Relaxed structures from a DFT study of Mg on Si's site next to a vacancy of N in Si3N4 (P63/m)

They can include metastable forms and reference structures, such as a clean host or a free molecule. Learned potentials proposed many of the starting structures, and made any amorphous part.

A periodic cell (MgN95Si71, charge +1), relaxed in HSE06:
167
Lattice="0 -13.173 0 11.4082 -6.5865 0 -3.8027 6.5865 11.6245" pbc="T T T"
N 8.582 -15.305 0.724
Si 6.067 -14.371 0.725
Si 10.033 -14.314 0.722
Mg 2.391 -14.212 0.726
N 5.257 -12.929 0.727
N 1.39 -11.194 0.727
N 8.95 -11.22 0.724
Si -0.188 -10.504 0.727
Si 7.379 -10.487 0.725
N -0.008 -8.775 0.727
N 7.612 -8.78 0.726
N 4.817 -8.699 0.729
Si 1.589 -8.116 0.727
Si 9.215 -8.124 0.725
Si 6.249 -7.737 0.73
N 1.44 -6.366 0.725
N 9.038 -6.393 0.726
Si 3.519 -4.651 0.725
N 5.181 -4.681 0.727
N 0.979 -2.326 0.726
N 10.387 -17.564 2.18
Si 7.886 -15.896 2.211
N 6.306 -15.11 2.195
N 9.986 -13.38 2.173
Si 5.148 -11.961 2.221
Si 9.78 -11.653 2.186
Si 2.219 -11.618 2.218
N 6.576 -10.982 2.183
N 3.808 -10.913 2.169
Si 4.018 -9.212 2.179
N 10.023 -8.571 2.188
N 2.426 -8.528 2.183
N 6.215 -6.795 2.19
Si 1.284 -5.468 2.218
Si 9.021 -5.455 2.178
Si 6.055 -5.091 2.214
N 2.782 -4.525 2.206
N -0.042 -4.414 2.218
N 7.625 -4.409 2.162
Si 0.209 -2.688 2.163
N 2.5 -13.249 2.365
N 3.803 -2.199 3.507
N 8.647 -15.363 3.645
Si 5.38 -14.668 3.63
Si 10.034 -14.317 3.635
N 5.239 -12.951 3.637
N 8.957 -11.211 3.638
Si -0.215 -10.482 3.646
Si 7.386 -10.49 3.642
N -0.009 -8.772 3.633
N 7.605 -8.779 3.642
N 4.817 -8.737 3.639
Si 1.585 -8.122 3.647
Si 9.202 -8.113 3.636
Si 6.232 -7.743 3.648
N 9.024 -6.383 3.633
N 5.195 -4.604 3.624
Si 3.607 -3.91 3.63
N 1.031 -2.197 3.63
Si 2.407 -1.118 3.644
N 1.375 -11.128 3.663
N 1.375 -6.401 3.655
Si 5.186 -12.01 5.099
Si 2.206 -11.657 5.088
N 3.802 -10.979 5.085
N 6.576 -10.98 5.092
Si 4.011 -9.262 5.085
N 2.427 -8.556 5.095
N -1.417 -6.788 5.075
N 6.198 -6.785 5.09
Si 1.373 -5.43 5.093
Si 8.989 -5.431 5.084
Si -1.597 -5.061 5.088
Si 6.017 -5.065 5.095
N -0.002 -4.392 5.095
N 2.789 -4.412 5.068
N 7.604 -4.391 5.07
Si 0.217 -2.674 5.083
Si 7.811 -2.678 5.092
N -1.372 -1.972 5.087
N 6.219 -1.972 5.068
N 2.385 -0.21 5.128
N -1.024 2.183 5.094
N 8.617 -15.353 6.532
N 5.219 -12.968 6.541
N 1.374 -11.198 6.548
N 8.976 -11.197 6.534
Si -0.21 -10.498 6.544
Si 7.395 -10.49 6.541
N 4.815 -8.754 6.537
N 7.605 -8.774 6.544
Si 1.588 -8.106 6.544
Si 9.201 -8.105 6.536
Si -1.392 -7.742 6.521
Si 6.223 -7.738 6.54
N 1.418 -6.381 6.54
N 9.018 -6.378 6.533
N 5.173 -4.609 6.533
Si 3.588 -3.906 6.53
N 1.02 -2.187 6.546
N 3.801 -2.193 6.512
Si 5.393 -1.52 6.534
N -0.004 -8.781 6.558
Si 2.412 -1.158 6.554
N -1.417 -6.798 7.948
Si 5.189 -12.018 7.991
N 3.804 -10.977 7.998
N 6.58 -10.988 7.99
Si 4.011 -9.262 7.98
N 2.418 -8.559 8.008
N 6.186 -6.783 7.987
Si 1.38 -5.424 7.981
Si -1.599 -5.07 7.989
Si 6.009 -5.058 7.987
N -0.003 -4.396 8.003
N 2.775 -4.398 7.979
N 7.602 -4.389 7.978
Si 0.208 -2.679 7.993
Si 7.82 -2.672 7.996
N -1.371 -1.965 7.987
N 6.228 -1.976 7.984
N 2.398 -0.202 8.002
Si -2.429 1.157 7.98
Si 2.217 1.518 7.983
N -1.013 2.175 8.006
Si 7.39 -10.481 9.434
N 4.845 -8.773 9.426
N 7.597 -8.769 9.448
Si 1.578 -8.083 9.446
Si -1.395 -7.704 9.432
Si 6.233 -7.728 9.432
N 1.437 -6.366 9.442
N 5.154 -4.624 9.434
N -2.428 -4.542 9.418
Si 3.582 -3.905 9.432
N 1.016 -2.155 9.443
N 3.802 -2.194 9.431
Si -2.216 -1.534 9.432
Si 5.397 -1.527 9.438
Si 2.427 -1.159 9.439
N -2.43 0.188 9.42
N 5.223 0.203 9.442
Si -0.194 2.675 9.445
N -2.773 4.392 9.446
N 1.394 1.982 9.454
N 0.001 -8.787 9.567
N -1.301 -6.663 10.712
Si 5.219 -12.041 10.898
N 3.823 -10.995 10.91
N 6.583 -10.977 10.9
Si 4.084 -9.309 10.86
N 2.503 -8.524 10.881
N 6.183 -6.792 10.895
Si 1.345 -5.375 10.857
Si 5.978 -5.066 10.887
Si -1.584 -5.032 10.86
N 2.773 -4.397 10.891
N 7.563 -4.413 10.856
N 0.004 -4.328 10.915
Si 7.813 -2.688 10.913
Si 0.215 -2.627 10.902
N 6.219 -1.985 10.885
N -1.376 -1.94 10.897
N 2.413 -0.209 10.896
Si -2.519 1.119 10.857
Si 2.253 1.495 10.865
N -1.02 2.061 10.869

A periodic cell (MgN95Si71, charge -3), relaxed in HSE06:
167
Lattice="0 -13.173 0 11.4082 -6.5865 0 -3.8027 6.5865 11.6245" pbc="T T T"
N 8.631 -15.354 0.708
Si 5.335 -14.727 0.718
Si 10.024 -14.317 0.715
N 5.224 -12.975 0.725
N 1.396 -11.188 0.729
N 9.005 -11.19 0.721
Si -0.183 -10.507 0.727
Si 7.412 -10.505 0.725
N -0.005 -8.779 0.727
N 7.637 -8.791 0.732
N 4.833 -8.728 0.745
Si 1.585 -8.097 0.736
Si 9.264 -8.138 0.726
Si 6.266 -7.747 0.74
N 1.387 -6.381 0.73
N 9.042 -6.393 0.725
N 5.2 -4.717 0.731
Si 3.634 -3.937 0.727
N 3.869 -2.31 0.719
Mg 2.094 -1.326 0.725
N 10.405 -17.588 2.184
Si 7.808 -15.848 2.152
N 6.241 -15.136 2.171
N 9.988 -13.363 2.159
Si 5.164 -12.024 2.167
Si 2.22 -11.666 2.212
Si 9.857 -11.615 2.178
N 6.589 -11 2.174
N 3.815 -10.945 2.184
Si 4.019 -9.246 2.188
N 10.06 -8.569 2.201
N 2.433 -8.535 2.187
N 6.242 -6.807 2.201
Si 1.377 -5.425 2.187
Si 9.006 -5.444 2.177
Si 6.031 -5.086 2.183
N 2.816 -4.474 2.181
N 0.026 -4.38 2.235
N 7.622 -4.399 2.171
Si 0.386 -2.596 2.22
N 2.395 -13.298 2.347
N 8.625 -15.352 3.594
Si 5.373 -14.696 3.606
Si 10.015 -14.314 3.602
N 5.233 -12.963 3.63
N 8.982 -11.2 3.628
Si -0.206 -10.484 3.641
Si 7.398 -10.505 3.625
N -0.015 -8.766 3.623
N 4.823 -8.744 3.645
Si 1.583 -8.105 3.638
Si 9.224 -8.127 3.63
Si 6.244 -7.749 3.648
N 1.399 -6.387 3.646
N 9.025 -6.39 3.638
N 5.18 -4.622 3.627
Si 3.585 -3.901 3.62
N 1.389 -11.115 3.67
N 7.614 -8.791 3.654
N 3.792 -2.194 3.658
Si 2.391 -1.13 3.663
N 1.023 -2.171 3.83
Si 7.801 -2.676 5.03
Si 5.18 -12.02 5.076
Si 2.209 -11.651 5.097
N 3.806 -10.971 5.092
N 6.584 -10.994 5.083
Si 4.008 -9.258 5.086
N 2.427 -8.548 5.092
N -1.425 -6.788 5.051
N 6.199 -6.791 5.096
Si 1.375 -5.432 5.091
Si 8.986 -5.436 5.083
Si -1.596 -5.064 5.081
Si 6.008 -5.064 5.078
N -0.009 -4.403 5.142
N 2.788 -4.429 5.084
N 7.601 -4.396 5.057
N -1.399 -1.989 5.122
N 6.214 -1.977 5.062
N -1.02 2.172 5.091
Si 0.194 -2.681 5.177
N 2.398 -0.189 5.157
N 8.612 -15.353 6.452
N 5.217 -12.968 6.531
N 8.971 -11.194 6.529
Si -0.213 -10.498 6.546
Si 7.39 -10.497 6.536
N -0.01 -8.782 6.514
N 4.813 -8.757 6.54
Si 1.581 -8.107 6.544
Si -1.399 -7.741 6.499
Si 6.215 -7.739 6.547
N 1.412 -6.383 6.546
N 9.009 -6.382 6.54
N 5.167 -4.618 6.53
Si 3.58 -3.912 6.534
N 3.783 -2.197 6.542
Si 5.374 -1.526 6.515
N 1.378 -11.189 6.558
N 7.59 -8.779 6.56
Si 9.184 -8.107 6.557
N 1.004 -2.174 6.626
Si 2.403 -1.152 6.57
N -1.405 -6.78 7.915
N 7.597 -4.401 7.935
Si 7.799 -2.678 7.902
Si 5.185 -12.025 7.989
N 3.805 -10.979 7.99
N 6.579 -10.992 7.988
Si 4.006 -9.262 7.991
N 2.424 -8.558 7.991
N 6.176 -6.787 7.991
Si 1.374 -5.434 8.001
Si -1.598 -5.069 7.989
Si 6.009 -5.059 7.984
N -0.003 -4.389 8.018
N 2.782 -4.416 7.992
Si 0.198 -2.675 8.049
N -1.387 -1.965 8.013
N 6.204 -1.99 7.952
N 2.401 -0.201 8.023
Si -2.426 1.158 7.994
Si 2.209 1.522 8.007
N -1.01 2.157 7.995
N -2.777 4.415 9.249
Si 7.397 -10.483 9.439
N -0.005 -8.781 9.404
N 4.822 -8.764 9.436
Si -1.407 -7.719 9.409
Si 6.212 -7.726 9.449
N 1.431 -6.379 9.445
N 5.178 -4.615 9.436
N -2.421 -4.535 9.415
Si 3.592 -3.919 9.448
N 3.808 -2.206 9.435
Si 5.417 -1.542 9.444
N -2.408 0.202 9.44
N 5.225 0.196 9.434
N 7.587 -8.764 9.454
Si 1.577 -8.11 9.453
N 1.017 -2.157 9.482
Si -2.223 -1.517 9.461
Si 2.439 -1.163 9.46
N 1.384 1.97 9.459
Si -0.213 2.685 9.46
N -1.403 -6.713 10.727
N 7.631 -4.379 10.843
Si 5.204 -12.032 10.896
N 3.821 -10.985 10.889
N 6.6 -10.999 10.895
Si 4.007 -9.262 10.888
N 2.442 -8.548 10.887
N 6.183 -6.776 10.893
Si 1.36 -5.439 10.908
Si -1.583 -5.083 10.871
Si 6.054 -5.028 10.888
N 0.01 -4.36 10.913
N 2.786 -4.416 10.901
Si 0.214 -2.661 10.929
N 6.254 -1.983 10.873
N -1.373 -1.95 10.912
N 2.441 -0.22 10.905
Si -2.426 1.164 10.898
Si 2.23 1.501 10.904
N -0.986 2.113 10.898
Si -3.421 3.993 10.858

A periodic cell (MgN95Si71, charge -2, net moment 1 μB), relaxed in HSE06:
167
Lattice="0 -13.173 0 11.4082 -6.5865 0 -3.8027 6.5865 11.6245" pbc="T T T"
N 8.621 -15.325 0.735
Si 5.388 -14.699 0.733
Si 10.033 -14.321 0.734
N 5.188 -12.982 0.743
N 1.366 -11.207 0.73
N 8.985 -11.204 0.728
Si -0.209 -10.485 0.733
Si 7.388 -10.509 0.712
N 0.004 -8.771 0.749
N 4.821 -8.772 0.733
N 7.599 -8.791 0.679
Si 1.599 -8.106 0.727
Si 9.19 -8.102 0.7
Si 6.213 -7.711 0.726
N 1.416 -6.379 0.728
N 9.054 -6.37 0.727
N 5.189 -4.562 0.746
Si 3.599 -3.908 0.729
N 1.021 -2.186 0.725
N 3.793 -2.192 0.726
Si 2.414 -1.156 0.717
N 10.388 -17.569 2.186
Si 7.814 -15.849 2.18
N 6.229 -15.143 2.188
N 2.382 -13.38 2.165
N 10.001 -13.374 2.189
Si 5.18 -12.022 2.183
Si 2.21 -11.653 2.179
Si 9.815 -11.649 2.177
N 3.8 -10.981 2.196
N 6.588 -11.005 2.179
Si 4.02 -9.263 2.174
N 2.429 -8.557 2.185
N 10.023 -8.56 2.168
N 6.186 -6.797 2.221
Si 1.382 -5.43 2.178
Si 8.993 -5.431 2.175
Si 6.014 -5.073 2.178
N -0.001 -4.393 2.175
N 2.785 -4.412 2.182
N 7.61 -4.393 2.183
Si 0.201 -2.676 2.172
N 8.619 -15.345 3.635
Si 5.391 -14.694 3.641
Si 10.024 -14.327 3.637
N 5.217 -12.969 3.638
N 1.375 -11.199 3.63
N 8.977 -11.201 3.63
Si -0.207 -10.495 3.636
Si 7.391 -10.496 3.626
N -0.001 -8.777 3.642
N 4.819 -8.771 3.642
N 7.604 -8.781 3.623
Si 1.594 -8.106 3.634
Si 9.196 -8.107 3.623
Si 6.217 -7.743 3.646
N 1.409 -6.381 3.629
N 9.024 -6.38 3.631
N 5.181 -4.612 3.638
Si 3.595 -3.915 3.636
N 1.011 -2.184 3.621
N 3.798 -2.197 3.633
Si 2.411 -1.159 3.615
N 2.381 -0.213 5.041
Si 5.189 -12.02 5.093
Si 2.209 -11.662 5.09
N 3.805 -10.984 5.092
N 6.585 -10.986 5.079
Si 4.012 -9.268 5.093
N 2.429 -8.555 5.085
N -1.42 -6.79 5.086
N 6.2 -6.789 5.094
Si 1.377 -5.433 5.085
Si 8.99 -5.43 5.083
Si -1.593 -5.063 5.084
Si 6.014 -5.065 5.089
N -0.003 -4.393 5.068
N 2.787 -4.42 5.084
N 7.607 -4.391 5.082
Si 0.214 -2.674 5.089
Si 7.808 -2.674 5.088
N -1.377 -1.972 5.075
N 6.222 -1.973 5.094
N -1.019 2.18 5.085
N 8.627 -15.356 6.534
N 5.252 -12.958 6.541
N 8.971 -11.207 6.531
N 1.384 -11.149 6.521
Si -0.204 -10.493 6.538
Si 7.395 -10.485 6.532
N -0.009 -8.776 6.54
N 7.608 -8.772 6.52
N 4.819 -8.742 6.539
Si 1.586 -8.111 6.537
Si 9.203 -8.106 6.534
Si -1.387 -7.74 6.539
Si 6.229 -7.736 6.543
N 1.384 -6.395 6.523
N 9.023 -6.378 6.534
N 5.185 -4.617 6.54
N 1.017 -2.185 6.531
Si 2.41 -1.126 6.536
Si 3.588 -3.924 6.552
N 3.797 -2.205 6.582
Si 5.388 -1.516 6.563
N 2.483 -0.126 7.844
Si 5.185 -11.992 7.995
N 6.589 -10.956 7.98
N 3.818 -10.937 7.995
Si 4.017 -9.238 7.999
N 2.429 -8.535 7.992
N -1.43 -6.799 7.991
N 6.217 -6.789 7.991
Si 1.366 -5.445 7.986
Si -1.597 -5.069 7.987
Si 6.015 -5.064 8
N 2.798 -4.494 7.971
N -0.015 -4.415 7.951
N 7.614 -4.395 7.988
Si 0.222 -2.682 8.018
Si 7.816 -2.677 7.992
N -1.387 -1.983 7.978
N 6.248 -1.969 7.991
Si -2.411 1.154 7.992
Si 2.235 1.505 7.974
N -1.007 2.171 7.991
Si 7.393 -10.488 9.445
N -0.001 -8.79 9.445
N 7.614 -8.772 9.446
N 4.821 -8.719 9.449
Si 1.585 -8.105 9.447
Si -1.382 -7.751 9.441
Si 6.239 -7.729 9.449
N 1.371 -6.39 9.445
N -2.435 -4.621 9.443
N 5.177 -4.645 9.446
Si 3.571 -3.868 9.445
N 0.971 -2.272 9.444
Si -2.192 -1.526 9.443
Si 5.348 -1.508 9.444
Mg 2.715 -1.289 9.444
N -2.38 0.204 9.444
N 5.327 0.274 9.446
N 1.402 1.98 9.445
Si -0.18 2.658 9.445
N -2.776 4.396 9.442
Si 5.186 -11.992 10.896
N 6.589 -10.955 10.91
N 3.819 -10.935 10.901
Si 4.017 -9.237 10.898
N 2.429 -8.535 10.902
N -1.43 -6.8 10.891
N 6.217 -6.789 10.909
Si 1.366 -5.446 10.906
Si -1.597 -5.07 10.899
Si 6.015 -5.064 10.892
N 2.797 -4.495 10.918
N -0.015 -4.416 10.938
N 7.613 -4.395 10.897
Si 0.223 -2.683 10.87
Si 7.815 -2.678 10.892
N -1.386 -1.983 10.909
N 6.247 -1.969 10.897
Si -2.411 1.155 10.895
Si 2.235 1.506 10.917
N -1.006 2.17 10.899
N 2.483 -0.125 11.043

A periodic cell (MgN95Si71, charge -1), relaxed in HSE06:
167
Lattice="0 -13.173 0 11.4082 -6.5865 0 -3.8027 6.5865 11.6245" pbc="T T T"
N 8.617 -15.352 0.722
Si 5.35 -14.812 0.724
Mg 2.566 -14.303 0.726
Si 10.023 -14.331 0.72
N 5.137 -13.055 0.725
N 1.393 -11.193 0.726
N 8.986 -11.201 0.722
Si -0.186 -10.503 0.726
Si 7.39 -10.516 0.725
N 0.001 -8.776 0.724
N 7.607 -8.796 0.728
N 4.824 -8.732 0.73
Si 1.593 -8.096 0.727
Si 9.21 -8.126 0.727
Si 6.24 -7.743 0.733
N 1.428 -6.367 0.726
N 9.031 -6.392 0.727
N 5.205 -4.635 0.729
Si 3.654 -3.852 0.727
N 0.983 -2.273 0.726
N 10.399 -17.578 2.182
Si 7.818 -15.863 2.174
N 6.214 -15.184 2.182
N 9.983 -13.38 2.165
Si 5.143 -12.047 2.176
Si 9.823 -11.651 2.176
Si 2.219 -11.639 2.212
N 6.576 -11.034 2.166
N 3.816 -10.947 2.173
Si 4.02 -9.246 2.177
N 10.023 -8.574 2.19
N 2.432 -8.542 2.178
N 6.214 -6.797 2.188
Si 1.397 -5.409 2.172
Si 9.008 -5.442 2.18
Si 6.03 -5.076 2.189
N 0.001 -4.408 2.213
N 2.814 -4.377 2.164
N 7.621 -4.404 2.179
Si 0.224 -2.676 2.159
N 2.467 -13.271 2.363
N 8.613 -15.347 3.625
Si 5.388 -14.692 3.633
Si 10.014 -14.319 3.616
N 5.243 -12.971 3.642
N 8.973 -11.207 3.625
Si -0.209 -10.477 3.639
Si 7.383 -10.514 3.619
N -0.008 -8.759 3.628
N 4.82 -8.751 3.637
N 7.6 -8.795 3.633
Si 1.593 -8.098 3.628
Si 9.197 -8.12 3.633
Si 6.23 -7.747 3.639
N 1.439 -6.368 3.624
N 9.021 -6.388 3.637
N 5.18 -4.62 3.633
Si 3.598 -3.898 3.632
N 1.017 -2.18 3.644
N 3.797 -2.185 3.593
N 1.38 -11.128 3.663
Si 2.402 -1.116 3.657
Si 5.185 -12.019 5.086
Si 2.205 -11.654 5.091
N 3.803 -10.981 5.088
N 6.582 -10.992 5.084
Si 4.01 -9.264 5.083
N 2.429 -8.549 5.084
N -1.421 -6.788 5.063
N 6.199 -6.793 5.09
Si 1.383 -5.425 5.08
Si 8.989 -5.433 5.086
Si -1.595 -5.062 5.078
Si 6.013 -5.069 5.087
N -0.002 -4.393 5.094
N 2.788 -4.403 5.083
N 7.604 -4.397 5.078
Si 0.212 -2.674 5.085
Si 7.808 -2.681 5.08
N -1.379 -1.975 5.093
N 6.221 -1.981 5.084
N 2.377 -0.204 5.143
N -1.024 2.185 5.088
N 8.617 -15.356 6.525
N 5.221 -12.968 6.541
N 8.977 -11.193 6.526
Si -0.21 -10.493 6.541
Si 7.394 -10.493 6.533
N -0.004 -8.777 6.534
N 4.817 -8.761 6.538
N 7.603 -8.776 6.542
Si 1.588 -8.103 6.533
Si 9.199 -8.105 6.543
Si -1.394 -7.741 6.509
Si 6.221 -7.741 6.542
N 1.416 -6.378 6.531
N 9.021 -6.377 6.543
N 5.174 -4.616 6.537
Si 3.589 -3.908 6.54
N 3.798 -2.194 6.537
Si 5.391 -1.522 6.539
N 1.374 -11.196 6.551
N 1.014 -2.186 6.552
Si 2.41 -1.158 6.563
N -1.428 -6.791 7.932
Si 5.188 -12.02 7.993
N 3.803 -10.981 7.993
N 6.58 -10.985 7.988
Si 4.008 -9.265 7.988
N 2.421 -8.563 7.986
N 6.187 -6.787 7.99
Si 1.38 -5.433 7.988
Si -1.6 -5.067 7.985
Si 6.012 -5.061 7.991
N -0.002 -4.397 7.997
N 2.781 -4.41 7.989
N 7.604 -4.393 7.978
Si 0.205 -2.681 8.001
Si 7.818 -2.673 7.993
N -1.374 -1.962 7.996
N 6.223 -1.98 7.986
N 2.396 -0.207 8.012
Si -2.418 1.162 7.996
Si 2.211 1.517 7.996
N -1.015 2.186 7.996
Si 7.396 -10.475 9.437
N 4.811 -8.758 9.442
N 7.597 -8.757 9.445
Si 1.586 -8.106 9.439
Si -1.4 -7.702 9.418
Si 6.213 -7.731 9.445
N 1.44 -6.385 9.432
N 5.17 -4.623 9.443
N -2.424 -4.542 9.415
N 1.016 -2.168 9.449
N 3.796 -2.21 9.449
Si -2.209 -1.511 9.449
Si 5.393 -1.534 9.446
N 5.22 0.198 9.442
Si -0.203 2.689 9.447
N -2.786 4.408 9.433
N -0.005 -8.771 9.48
Si 3.58 -3.93 9.454
Si 2.425 -1.162 9.454
N -2.365 0.219 9.451
N 1.379 1.968 9.451
N -1.335 -6.685 10.713
Si 5.205 -12.028 10.898
N 3.819 -10.99 10.895
N 6.596 -10.99 10.894
Si 4.016 -9.276 10.894
N 2.412 -8.597 10.89
N 6.181 -6.793 10.897
Si 1.339 -5.461 10.899
Si -1.584 -5.053 10.865
Si 6.021 -5.064 10.893
N 0.013 -4.361 10.909
N 2.773 -4.449 10.908
N 7.607 -4.407 10.86
Si 0.217 -2.661 10.907
Si 7.829 -2.675 10.919
N -1.371 -1.956 10.901
N 6.22 -1.988 10.888
N 2.411 -0.21 10.903
Si -2.406 1.178 10.904
Si 2.228 1.51 10.894
N -0.989 2.21 10.914

A periodic cell (MgN95Si71, net moment 1 μB), relaxed in HSE06:
167
Lattice="0 -13.173 0 11.4082 -6.5865 0 -3.8027 6.5865 11.6245" pbc="T T T"
N 8.629 -15.353 0.722
Si 5.639 -14.6 0.724
Mg 2.548 -14.303 0.725
Si 10.036 -14.326 0.721
N 5.195 -12.971 0.726
N 1.394 -11.193 0.726
N 8.97 -11.208 0.723
Si -0.185 -10.506 0.726
Si 7.387 -10.499 0.725
N 0.001 -8.782 0.725
N 7.611 -8.786 0.726
N 4.824 -8.718 0.728
Si 1.59 -8.108 0.726
Si 9.215 -8.124 0.726
Si 6.245 -7.738 0.73
N 1.397 -6.379 0.725
N 9.033 -6.392 0.726
N 5.207 -4.638 0.727
Si 3.585 -4.162 0.726
N 0.997 -2.302 0.726
N 10.397 -17.577 2.181
Si 7.865 -15.878 2.186
N 6.27 -15.142 2.191
N 9.985 -13.381 2.169
Si 5.147 -11.994 2.205
Si 9.803 -11.653 2.18
Si 2.22 -11.636 2.21
N 6.578 -11.005 2.175
N 3.811 -10.928 2.174
Si 4.019 -9.227 2.177
N 10.029 -8.571 2.187
N 2.431 -8.533 2.179
N 6.214 -6.792 2.187
Si 1.334 -5.449 2.189
Si 9.017 -5.448 2.179
Si 6.047 -5.079 2.203
N 2.796 -4.463 2.19
N -0.019 -4.41 2.215
N 7.626 -4.404 2.173
Si 0.222 -2.682 2.159
N 2.488 -13.267 2.354
N 3.803 -2.194 3.546
N 8.633 -15.355 3.635
Si 5.387 -14.68 3.637
Si 10.027 -14.318 3.625
N 5.243 -12.961 3.64
N 8.967 -11.209 3.631
Si -0.208 -10.483 3.641
Si 7.388 -10.501 3.631
N -0.006 -8.768 3.631
N 7.605 -8.785 3.635
N 4.821 -8.743 3.637
Si 1.591 -8.112 3.636
Si 9.203 -8.116 3.633
Si 6.233 -7.743 3.642
N 1.407 -6.386 3.639
N 9.023 -6.386 3.634
N 5.19 -4.61 3.63
Si 3.603 -3.907 3.635
N 1.028 -2.19 3.636
Si 2.406 -1.116 3.646
N 1.381 -11.133 3.66
Si 5.188 -12.014 5.094
Si 2.209 -11.656 5.087
N 3.806 -10.98 5.087
N 6.582 -10.986 5.088
Si 4.014 -9.263 5.083
N 2.43 -8.554 5.088
N -1.415 -6.788 5.069
N 6.2 -6.788 5.089
Si 1.379 -5.429 5.085
Si 8.992 -5.433 5.084
Si -1.594 -5.062 5.083
Si 6.018 -5.066 5.092
N 0 -4.393 5.094
N 2.79 -4.409 5.077
N 7.607 -4.394 5.075
Si 0.217 -2.675 5.083
Si 7.814 -2.68 5.085
N -1.373 -1.973 5.089
N 6.223 -1.977 5.078
N 2.385 -0.208 5.132
N -1.022 2.183 5.089
N 8.62 -15.355 6.529
N 5.223 -12.969 6.541
N 1.377 -11.198 6.547
N 8.979 -11.196 6.531
Si -0.207 -10.497 6.539
Si 7.398 -10.492 6.538
N -0.001 -8.78 6.547
N 4.819 -8.758 6.537
N 7.607 -8.775 6.541
Si 1.591 -8.106 6.536
Si 9.202 -8.106 6.538
Si -1.39 -7.742 6.516
Si 6.225 -7.739 6.54
N 1.419 -6.381 6.534
N 9.021 -6.379 6.537
N 5.176 -4.613 6.535
Si 3.591 -3.908 6.536
N 1.019 -2.187 6.548
N 3.802 -2.194 6.524
Si 5.395 -1.521 6.539
Si 2.414 -1.158 6.557
N -1.418 -6.795 7.942
Si 5.192 -12.019 7.993
N 3.807 -10.979 7.995
N 6.583 -10.987 7.988
Si 4.013 -9.264 7.984
N 2.423 -8.562 7.994
N 6.19 -6.785 7.988
Si 1.382 -5.429 7.982
Si -1.597 -5.07 7.988
Si 6.013 -5.06 7.99
N 0 -4.396 7.999
N 2.78 -4.403 7.984
N 7.605 -4.391 7.977
Si 0.209 -2.68 7.996
Si 7.822 -2.673 7.995
N -1.37 -1.965 7.991
N 6.229 -1.978 7.986
N 2.399 -0.204 8.005
Si -2.423 1.158 7.987
Si 2.217 1.518 7.987
N -1.012 2.178 7.998
Si 7.397 -10.481 9.436
N 4.831 -8.765 9.434
N 7.6 -8.766 9.445
Si 1.585 -8.094 9.436
Si -1.396 -7.702 9.428
Si 6.227 -7.73 9.439
N 1.44 -6.375 9.436
N 5.164 -4.623 9.438
N -2.423 -4.548 9.417
Si 3.584 -3.915 9.443
N 1.019 -2.161 9.445
N 3.802 -2.2 9.441
Si -2.21 -1.524 9.44
Si 5.399 -1.53 9.444
Si 2.428 -1.158 9.446
N -2.397 0.202 9.434
N 5.222 0.2 9.442
N 1.389 1.978 9.45
Si -0.198 2.678 9.44
N -2.775 4.398 9.439
N 0.001 -8.781 9.526
N -1.314 -6.681 10.721
Si 5.215 -12.035 10.897
N 3.824 -10.991 10.899
N 6.594 -10.989 10.895
Si 4.063 -9.291 10.883
N 2.468 -8.555 10.882
N 6.182 -6.794 10.896
Si 1.343 -5.408 10.871
Si 6.001 -5.066 10.891
Si -1.583 -5.05 10.866
N 2.775 -4.419 10.899
N 7.586 -4.41 10.857
N 0.007 -4.342 10.908
Si 7.828 -2.681 10.917
Si 0.216 -2.642 10.903
N 6.226 -1.985 10.888
N -1.371 -1.946 10.898
N 2.411 -0.206 10.899
Si -2.468 1.138 10.885
Si 2.245 1.507 10.876
N -1.006 2.124 10.885
